Relaxed structures: P63/mmc AuSn(10-10) on Fm-3m NiO(100)

2 cells of AuSn(10-10) on 3 of NiO(100), with [0001] along [01-1]; the film is strained by +5.0% and +1.6% in the plane and −4.1% along its normal. The learned potential PET-MAD placed the film on the substrate, for up to three pairs of terminations. DFT then relaxed up to 6 Å on each side of the interface, with the rest of the substrate held and the rest of the film rigid, and the same atoms of each slab alone.

The interface (16 Au, 54 Ni, 54 O and 16 Sn atoms), relaxed in r2SCAN+rVV10:
140
Lattice="0 5.8625 0 -8.8091 0 0 0 0 46.08" pbc="T T F"
O -7.343 1.442 7.13
O -4.407 1.442 7.13
O -1.47 1.442 7.13
Ni -5.875 2.907 7.144
Ni -2.939 2.907 7.144
Ni -0.003 2.907 7.144
O -7.344 4.373 7.13
O -4.407 4.373 7.13
O -1.471 4.373 7.13
Ni -5.875 5.839 7.141
Ni -2.939 5.839 7.141
Ni -0.003 5.839 7.141
Ni -7.344 1.441 9.24
Ni -4.407 1.441 9.24
Ni -1.471 1.441 9.24
Ni -7.343 4.372 9.24
Ni -4.407 4.372 9.24
Ni -1.471 4.372 9.24
O -5.876 2.906 9.262
O -2.939 2.906 9.262
O -0.003 2.906 9.262
O -5.875 5.838 9.258
O -2.938 5.838 9.258
O -0.002 5.838 9.258
Ni -5.874 2.906 11.344
Ni -2.937 2.906 11.344
Ni -0.001 2.906 11.344
Ni -5.874 5.838 11.343
Ni -2.938 5.838 11.343
Ni -0.001 5.838 11.343
O -7.342 1.441 11.361
O -4.405 1.441 11.361
O -1.469 1.441 11.361
O -7.342 4.372 11.362
O -4.406 4.372 11.362
O -1.469 4.372 11.362
Ni -7.341 1.44 13.453
Ni -4.404 1.44 13.453
Ni -1.468 1.44 13.453
O -5.873 2.906 13.453
O -2.936 2.906 13.453
O 0 2.906 13.453
Ni -7.341 4.371 13.453
Ni -4.404 4.371 13.453
Ni -1.468 4.371 13.453
O -5.873 5.837 13.453
O -2.936 5.837 13.453
O 0 5.837 13.453
O -7.341 1.445 15.527
O -4.404 1.445 15.527
O -1.468 1.445 15.527
Ni -5.873 2.911 15.527
Ni -2.936 2.911 15.527
Ni 0 2.911 15.527
O -7.341 4.376 15.527
O -4.404 4.376 15.527
O -1.468 4.376 15.527
Ni -5.873 5.842 15.527
Ni -2.936 5.842 15.527
Ni 0 5.842 15.527
Ni -7.341 1.45 17.602
Ni -4.404 1.45 17.602
Ni -1.468 1.45 17.602
O -5.873 2.916 17.602
O -2.936 2.916 17.602
O 0 2.916 17.602
Ni -7.341 4.382 17.602
Ni -4.404 4.382 17.602
Ni -1.468 4.382 17.602
O -5.873 5.847 17.602
O -2.936 5.847 17.602
O 0 5.847 17.602
O -7.334 1.454 19.672
O -4.396 1.454 19.698
O -1.471 1.454 19.69
Ni -5.862 2.92 19.689
Ni -2.933 2.92 19.701
Ni 0 2.919 19.68
O -7.334 4.385 19.671
O -4.395 4.386 19.692
O -1.472 4.386 19.683
Ni -5.861 5.851 19.689
Ni -2.934 5.851 19.702
Ni 0 5.852 19.68
Ni -7.325 1.461 21.745
O -8.808 2.922 21.745
Ni -7.326 4.392 21.734
O -8.808 5.858 21.746
O -2.929 0.009 21.813
Ni -4.391 1.461 21.791
Ni -1.461 1.46 21.785
O -5.845 2.92 21.773
O -2.93 2.911 21.813
Ni -4.388 4.392 21.802
Ni -1.465 4.392 21.774
O -5.845 5.861 21.774
O -7.321 1.468 23.737
O -7.337 4.397 23.734
Ni -8.754 2.968 23.827
O -4.407 4.397 23.836
O -1.415 4.397 23.795
Ni -8.753 5.824 23.828
O -4.383 1.468 23.92
O -1.441 1.468 23.865
Ni -5.909 2.976 23.877
Ni -2.893 2.991 23.942
Ni -5.911 5.815 23.884
Ni -2.893 5.799 23.949
Sn -0.469 1.459 26.045
Sn -4.728 1.453 26.066
Au -6.968 2.962 26.845
Au -6.969 5.8 26.821
Au -2.595 2.982 26.949
Au -2.593 5.784 26.93
Sn -4.808 4.386 28.042
Sn -0.342 4.387 28.03
Sn -6.983 1.449 29.368
Sn -2.562 1.449 29.443
Au -4.778 2.924 30.514
Au -0.357 2.928 30.52
Au -4.779 5.841 30.512
Au -0.357 5.836 30.519
Sn -6.974 4.38 31.646
Sn -2.569 4.38 31.646
Sn -4.771 1.45 32.956
Sn -0.366 1.45 32.956
Au -6.974 2.915 34.1
Au -2.569 2.915 34.1
Au -6.973 5.846 34.101
Au -2.569 5.846 34.101
Sn -4.77 4.381 35.147
Sn -0.366 4.381 35.147
Sn -6.954 1.449 36.607
Sn -2.549 1.449 36.607
Au -4.753 2.899 37.59
Au -0.348 2.899 37.59
Au -4.75 5.857 37.596
Au -0.346 5.857 37.596
Sn -6.952 4.38 38.627
Sn -2.548 4.38 38.627

The strained slab of P63/mmc AuSn(10-10) alone (16 Au and 16 Sn atoms), relaxed in r2SCAN+rVV10:
32
Lattice="0 5.8625 0 -8.8091 0 0 0 0 25.92" pbc="T T F"
Sn -4.752 1.45 6.569
Sn -0.348 1.45 6.569
Au -6.955 2.922 7.672
Au -2.55 2.922 7.672
Au -6.955 5.842 7.673
Au -2.551 5.842 7.673
Sn -4.753 4.383 8.619
Sn -0.349 4.383 8.619
Sn -6.964 1.452 10.102
Sn -2.559 1.452 10.102
Au -4.762 2.944 11.166
Au -0.357 2.944 11.166
Au -4.762 5.823 11.167
Au -0.357 5.823 11.167
Sn -6.964 4.384 12.296
Sn -2.56 4.384 12.296
Sn -4.761 1.454 13.606
Sn -0.357 1.454 13.606
Au -6.965 2.918 14.75
Au -2.56 2.918 14.75
Au -6.964 5.85 14.751
Au -2.559 5.85 14.751
Sn -4.761 4.385 15.797
Sn -0.356 4.385 15.797
Sn -6.944 1.453 17.257
Sn -2.54 1.453 17.257
Au -4.743 2.903 18.24
Au -0.339 2.903 18.24
Au -4.741 5.861 18.247
Au -0.336 5.861 18.247
Sn -6.943 4.384 19.277
Sn -2.538 4.384 19.277
